Relaxed structures from a DFT study of Al(N(CH3)2)(CH3O) adsorbed on Al-terminated Al3Ta(110)

They can include metastable forms and reference structures, such as a clean host or a free molecule. Learned potentials proposed many of the starting structures, and made any amorphous part.

A slab (Al67C3H9NOTa18), relaxed in rev-vdW-DF2 with the first 48 atoms held:
99
Lattice="10.8783 0 0 -2.7196 12.8247 0 0 0 25" pbc="T T F"
Al 1.36 2.138 6
Al 4.079 2.138 6
Al 6.799 2.138 6
Al 9.518 2.138 6
Al -1.36 6.412 6
Al 1.36 6.412 6
Al 4.079 6.412 6
Al 6.799 6.412 6
Al -1.36 10.687 6
Al 1.36 10.687 6
Al 4.079 10.687 6
Al 6.799 10.687 6
Al 0 0 7.36
Ta 2.72 0 7.36
Al 5.439 0 7.36
Ta 8.159 0 7.36
Ta 0 4.275 7.36
Al 2.72 4.275 7.36
Ta 5.439 4.275 7.36
Al 8.159 4.275 7.36
Al 0 8.55 7.36
Ta 2.72 8.55 7.36
Al 5.439 8.55 7.36
Ta 8.159 8.55 7.36
Al 1.36 2.138 8.72
Al 4.079 2.138 8.72
Al 6.799 2.138 8.72
Al 9.518 2.138 8.72
Al -1.36 6.412 8.72
Al 1.36 6.412 8.72
Al 4.079 6.412 8.72
Al 6.799 6.412 8.72
Al -1.36 10.687 8.72
Al 1.36 10.687 8.72
Al 4.079 10.687 8.72
Al 6.799 10.687 8.72
Ta 0 0 10.079
Al 2.72 0 10.079
Ta 5.439 0 10.079
Al 8.159 0 10.079
Al 0 4.275 10.079
Ta 2.72 4.275 10.079
Al 5.439 4.275 10.079
Ta 8.159 4.275 10.079
Ta 0 8.55 10.079
Al 2.72 8.55 10.079
Ta 5.439 8.55 10.079
Al 8.159 8.55 10.079
Al 1.363 2.14 11.416
Al 4.08 2.137 11.421
Al 6.799 2.139 11.417
Al 9.52 2.139 11.411
Al 1.358 6.409 11.384
Al 4.08 6.406 11.438
Al 6.795 6.408 11.401
Al 9.516 6.412 11.41
Al -1.359 10.697 11.404
Al 1.357 10.695 11.447
Al 4.075 10.675 11.43
Al 6.801 10.69 11.406
Ta 2.7 8.529 12.734
Ta 8.167 0.013 12.768
Ta 0.001 4.271 12.788
Ta 5.441 4.291 12.814
Ta 8.153 8.552 12.778
Ta -0.003 12.818 12.81
Al 5.436 8.538 12.94
Al 10.874 0.012 12.999
Al 2.725 4.303 13.05
Al 8.163 4.27 13
Al -0.016 8.588 12.959
Al 2.715 12.796 13.047
Al 1.314 6.418 13.979
Al 6.821 6.408 14.021
Al 9.515 6.42 14.045
Al -1.387 10.704 14.027
Al 1.367 2.135 14.052
Al 4.085 2.14 14.065
Al 6.799 2.14 14.053
Al 9.516 2.138 14.051
Al 6.81 10.687 14.057
Al 4.162 10.762 14.084
Al 4.096 6.447 14.194
Al 1.332 10.668 14.232
Al 2.94 8.75 15.321
O 3.818 7.294 16.011
H 0.084 8.449 16.082
N 1.644 9.892 16.206
C 0.452 9.226 16.772
H 3.002 11.433 16.754
H 5.654 7.743 16.92
H -0.361 9.956 16.935
C 4.726 7.185 17.126
C 2.101 10.939 17.147
H 4.968 6.125 17.285
H 1.313 11.703 17.277
H 0.687 8.755 17.743
H 4.248 7.588 18.031
H 2.334 10.51 18.138

A slab (Al67C3H9NOTa18), relaxed in rev-vdW-DF2 with the first 48 atoms held:
99
Lattice="10.8783 0 0 -2.7196 12.8247 0 0 0 25" pbc="T T F"
Al 1.36 2.138 6
Al 4.079 2.138 6
Al 6.799 2.138 6
Al 9.518 2.138 6
Al -1.36 6.412 6
Al 1.36 6.412 6
Al 4.079 6.412 6
Al 6.799 6.412 6
Al -1.36 10.687 6
Al 1.36 10.687 6
Al 4.079 10.687 6
Al 6.799 10.687 6
Al 0 0 7.36
Ta 2.72 0 7.36
Al 5.439 0 7.36
Ta 8.159 0 7.36
Ta 0 4.275 7.36
Al 2.72 4.275 7.36
Ta 5.439 4.275 7.36
Al 8.159 4.275 7.36
Al 0 8.55 7.36
Ta 2.72 8.55 7.36
Al 5.439 8.55 7.36
Ta 8.159 8.55 7.36
Al 1.36 2.138 8.72
Al 4.079 2.138 8.72
Al 6.799 2.138 8.72
Al 9.518 2.138 8.72
Al -1.36 6.412 8.72
Al 1.36 6.412 8.72
Al 4.079 6.412 8.72
Al 6.799 6.412 8.72
Al -1.36 10.687 8.72
Al 1.36 10.687 8.72
Al 4.079 10.687 8.72
Al 6.799 10.687 8.72
Ta 0 0 10.079
Al 2.72 0 10.079
Ta 5.439 0 10.079
Al 8.159 0 10.079
Al 0 4.275 10.079
Ta 2.72 4.275 10.079
Al 5.439 4.275 10.079
Ta 8.159 4.275 10.079
Ta 0 8.55 10.079
Al 2.72 8.55 10.079
Ta 5.439 8.55 10.079
Al 8.159 8.55 10.079
Al 1.363 2.142 11.412
Al 4.083 2.144 11.392
Al 6.799 2.14 11.44
Al 9.518 2.137 11.385
Al 1.355 6.413 11.412
Al 4.076 6.415 11.416
Al 6.797 6.408 11.418
Al 9.516 6.412 11.414
Al -1.358 10.683 11.411
Al 1.362 10.682 11.404
Al 4.078 10.686 11.433
Al 6.799 10.684 11.384
Ta 2.729 0.001 12.778
Ta -0.006 4.28 12.785
Ta 5.424 4.271 12.792
Ta 8.155 8.546 12.786
Ta 2.71 8.552 12.794
Ta 5.458 12.819 12.814
Al 0.035 -0.001 12.948
Al 5.444 0.003 13.001
Al 2.703 4.293 12.997
Al 8.152 4.277 13.027
Al -0.011 8.54 12.998
Al 5.437 8.545 13.023
Al 9.546 2.143 13.979
Al 4.028 2.162 13.993
Al 1.323 10.671 14.02
Al 6.837 10.678 13.985
Al 1.353 2.141 14.053
Al 1.357 6.42 14.052
Al 4.076 6.41 14.057
Al 6.792 6.408 14.061
Al 9.511 6.41 14.056
Al -1.356 10.684 14.052
Al 6.728 2.246 14.192
Al 4.025 10.583 14.157
Al 7.658 0.021 15.345
O 4.289 11.273 16.005
N 6.913 1.56 16.222
H 4.993 0.647 16.359
H 8.737 2.614 16.546
C 5.621 1.364 16.911
H 5.069 2.318 16.978
C 7.75 2.48 17.018
H 7.272 3.474 17.087
H 2.521 10.931 17.069
C 3.61 10.809 17.183
H 3.837 9.743 17.329
H 5.775 0.985 17.937
H 7.902 2.094 18.042
H 3.955 11.379 18.057

A slab (Al67C3H9NOTa18), relaxed in rev-vdW-DF2 with the first 48 atoms held:
99
Lattice="10.8783 0 0 -2.7196 12.8247 0 0 0 25" pbc="T T F"
Al 1.36 2.138 6
Al 4.079 2.138 6
Al 6.799 2.138 6
Al 9.518 2.138 6
Al -1.36 6.412 6
Al 1.36 6.412 6
Al 4.079 6.412 6
Al 6.799 6.412 6
Al -1.36 10.687 6
Al 1.36 10.687 6
Al 4.079 10.687 6
Al 6.799 10.687 6
Al 0 0 7.36
Ta 2.72 0 7.36
Al 5.439 0 7.36
Ta 8.159 0 7.36
Ta 0 4.275 7.36
Al 2.72 4.275 7.36
Ta 5.439 4.275 7.36
Al 8.159 4.275 7.36
Al 0 8.55 7.36
Ta 2.72 8.55 7.36
Al 5.439 8.55 7.36
Ta 8.159 8.55 7.36
Al 1.36 2.138 8.72
Al 4.079 2.138 8.72
Al 6.799 2.138 8.72
Al 9.518 2.138 8.72
Al -1.36 6.412 8.72
Al 1.36 6.412 8.72
Al 4.079 6.412 8.72
Al 6.799 6.412 8.72
Al -1.36 10.687 8.72
Al 1.36 10.687 8.72
Al 4.079 10.687 8.72
Al 6.799 10.687 8.72
Ta 0 0 10.079
Al 2.72 0 10.079
Ta 5.439 0 10.079
Al 8.159 0 10.079
Al 0 4.275 10.079
Ta 2.72 4.275 10.079
Al 5.439 4.275 10.079
Ta 8.159 4.275 10.079
Ta 0 8.55 10.079
Al 2.72 8.55 10.079
Ta 5.439 8.55 10.079
Al 8.159 8.55 10.079
Al 4.08 2.135 11.406
Al 6.799 2.128 11.403
Al 9.516 2.13 11.448
Al 1.357 2.15 11.43
Al 1.36 6.419 11.439
Al 4.076 6.416 11.402
Al 6.797 6.413 11.411
Al 9.516 6.416 11.382
Al -1.358 10.687 11.418
Al 1.361 10.678 11.417
Al 4.08 10.684 11.419
Al 6.798 10.695 11.415
Ta -0.02 4.297 12.734
Ta 8.153 0.007 12.808
Ta 5.434 4.272 12.778
Ta 2.723 8.532 12.813
Ta 8.156 8.557 12.789
Ta 0.008 12.812 12.768
Al 2.717 4.287 12.939
Al -0.004 0.033 13.044
Al 8.142 4.237 12.959
Al 0.004 8.523 13.049
Al 5.443 8.555 13.002
Al 2.713 12.809 13.002
Al 6.771 2.119 14.026
Al 4.098 6.417 14.024
Al 6.793 6.406 14.046
Al 9.471 6.407 13.977
Al 1.442 2.066 14.087
Al 4.091 2.139 14.058
Al -1.352 10.691 14.05
Al 1.357 10.678 14.061
Al 4.077 10.684 14.057
Al 6.801 10.694 14.056
Al 9.489 2.157 14.231
Al 1.376 6.378 14.194
Al 0.216 4.076 15.323
O 1.079 5.542 16.01
H 8.234 4.373 16.079
N 9.797 2.932 16.206
H 0.276 1.393 16.756
C 8.602 3.597 16.769
H 7.789 2.866 16.929
H 2.888 5.162 17
C 10.251 1.885 17.147
C 1.937 5.696 17.158
H 9.464 1.12 17.273
H 2.143 6.766 17.307
H 8.834 4.067 17.741
H 1.435 5.296 18.05
H -0.398 2.313 18.139

A slab (Al67C3H9NOTa18), relaxed in rev-vdW-DF2 with the first 48 atoms held:
99
Lattice="10.8783 0 0 -2.7196 12.8247 0 0 0 25" pbc="T T F"
Al 1.36 2.138 6
Al 4.079 2.138 6
Al 6.799 2.138 6
Al 9.518 2.138 6
Al -1.36 6.412 6
Al 1.36 6.412 6
Al 4.079 6.412 6
Al 6.799 6.412 6
Al -1.36 10.687 6
Al 1.36 10.687 6
Al 4.079 10.687 6
Al 6.799 10.687 6
Al 0 0 7.36
Ta 2.72 0 7.36
Al 5.439 0 7.36
Ta 8.159 0 7.36
Ta 0 4.275 7.36
Al 2.72 4.275 7.36
Ta 5.439 4.275 7.36
Al 8.159 4.275 7.36
Al 0 8.55 7.36
Ta 2.72 8.55 7.36
Al 5.439 8.55 7.36
Ta 8.159 8.55 7.36
Al 1.36 2.138 8.72
Al 4.079 2.138 8.72
Al 6.799 2.138 8.72
Al 9.518 2.138 8.72
Al -1.36 6.412 8.72
Al 1.36 6.412 8.72
Al 4.079 6.412 8.72
Al 6.799 6.412 8.72
Al -1.36 10.687 8.72
Al 1.36 10.687 8.72
Al 4.079 10.687 8.72
Al 6.799 10.687 8.72
Ta 0 0 10.079
Al 2.72 0 10.079
Ta 5.439 0 10.079
Al 8.159 0 10.079
Al 0 4.275 10.079
Ta 2.72 4.275 10.079
Al 5.439 4.275 10.079
Ta 8.159 4.275 10.079
Ta 0 8.55 10.079
Al 2.72 8.55 10.079
Ta 5.439 8.55 10.079
Al 8.159 8.55 10.079
Al 1.364 2.137 11.414
Al 4.081 2.132 11.41
Al 6.8 2.136 11.413
Al 9.518 2.142 11.416
Al 1.356 6.407 11.391
Al 4.076 6.41 11.41
Al 6.802 6.42 11.389
Al 9.517 6.41 11.444
Al -1.36 10.683 11.418
Al 1.358 10.688 11.416
Al 4.076 10.691 11.412
Al 6.797 10.691 11.391
Ta 2.72 0.003 12.788
Ta 8.154 0.006 12.784
Ta 0.016 4.281 12.785
Ta 5.444 4.266 12.78
Ta 2.713 8.55 12.78
Ta 8.142 8.549 12.837
Al 0 0.019 13.017
Al 5.436 0.002 13.007
Al 2.735 4.256 12.99
Al 8.173 4.288 13.024
Al 0 8.512 12.989
Al 5.41 8.563 12.971
Al 1.415 6.381 13.997
Al 6.743 6.38 13.983
Al 4.061 10.695 14.048
Al 6.765 10.728 14.003
Al 1.358 2.147 14.054
Al 4.08 2.134 14.053
Al 6.804 2.14 14.052
Al 9.522 2.148 14.059
Al 4.077 6.41 14.052
Al -1.337 10.72 14.053
Al 1.358 10.682 14.056
Al -1.276 6.345 14.201
Al 8.206 8.357 15.513
N 9.392 6.921 16.114
H 0.201 8.22 16.171
H 7.835 5.522 16.514
H 6.815 10.872 16.748
C -0.27 7.432 16.781
H 0.469 6.622 16.93
C 8.757 5.905 16.982
O 7.583 8.935 17.009
H 9.44 5.05 17.136
H 5.652 9.643 17.327
C 6.706 9.969 17.387
H -0.524 7.856 17.767
H 8.495 6.34 17.961
H 6.918 10.273 18.425

A slab (Al67C3H9NOTa18), relaxed in rev-vdW-DF2 with the first 48 atoms held:
99
Lattice="10.8783 0 0 -2.7196 12.8247 0 0 0 25" pbc="T T F"
Al 1.36 2.138 6
Al 4.079 2.138 6
Al 6.799 2.138 6
Al 9.518 2.138 6
Al -1.36 6.412 6
Al 1.36 6.412 6
Al 4.079 6.412 6
Al 6.799 6.412 6
Al -1.36 10.687 6
Al 1.36 10.687 6
Al 4.079 10.687 6
Al 6.799 10.687 6
Al 0 0 7.36
Ta 2.72 0 7.36
Al 5.439 0 7.36
Ta 8.159 0 7.36
Ta 0 4.275 7.36
Al 2.72 4.275 7.36
Ta 5.439 4.275 7.36
Al 8.159 4.275 7.36
Al 0 8.55 7.36
Ta 2.72 8.55 7.36
Al 5.439 8.55 7.36
Ta 8.159 8.55 7.36
Al 1.36 2.138 8.72
Al 4.079 2.138 8.72
Al 6.799 2.138 8.72
Al 9.518 2.138 8.72
Al -1.36 6.412 8.72
Al 1.36 6.412 8.72
Al 4.079 6.412 8.72
Al 6.799 6.412 8.72
Al -1.36 10.687 8.72
Al 1.36 10.687 8.72
Al 4.079 10.687 8.72
Al 6.799 10.687 8.72
Ta 0 0 10.079
Al 2.72 0 10.079
Ta 5.439 0 10.079
Al 8.159 0 10.079
Al 0 4.275 10.079
Ta 2.72 4.275 10.079
Al 5.439 4.275 10.079
Ta 8.159 4.275 10.079
Ta 0 8.55 10.079
Al 2.72 8.55 10.079
Ta 5.439 8.55 10.079
Al 8.159 8.55 10.079
Al 1.36 2.135 11.413
Al 4.078 2.141 11.417
Al 6.802 2.137 11.415
Al 9.519 2.133 11.412
Al 1.363 6.416 11.387
Al 4.079 6.411 11.432
Al 6.796 6.409 11.398
Al 9.516 6.411 11.412
Al -1.364 10.691 11.416
Al 1.357 10.692 11.389
Al 4.078 10.683 11.417
Al 6.798 10.688 11.416
Ta 2.715 0.005 12.786
Ta 8.158 0.003 12.787
Ta 0.003 4.269 12.785
Ta 5.448 4.285 12.791
Ta 2.705 8.543 12.824
Ta 8.152 8.55 12.782
Al 5.438 0.014 13.02
Al 10.875 0.001 13.011
Al 2.728 4.287 13.021
Al 8.168 4.262 12.995
Al 5.442 8.519 12.975
Al -0.029 8.562 12.971
Al 1.304 6.395 13.987
Al 6.843 6.39 14.012
Al 1.32 10.719 14.002
Al 1.363 2.14 14.053
Al 4.082 2.147 14.06
Al 6.796 2.146 14.055
Al 9.517 2.135 14.052
Al 9.512 6.411 14.053
Al -1.378 10.692 14.057
Al 4.107 10.72 14.05
Al 6.8 10.681 14.061
Al 4.144 6.357 14.161
Al 2.831 8.462 15.503
O 3.862 6.978 15.94
H 2.261 11.136 16.653
H 5.747 6.871 16.835
C 4.684 6.727 17.094
N 2.16 9.063 17.07
H 4.533 5.691 17.432
C 1.898 10.444 17.433
H 0.815 10.637 17.579
H 1.864 7.1 17.805
H 4.407 7.427 17.893
C 1.688 8.147 18.095
H 0.599 8.264 18.267
H 2.412 10.717 18.376
H 2.19 8.322 19.069
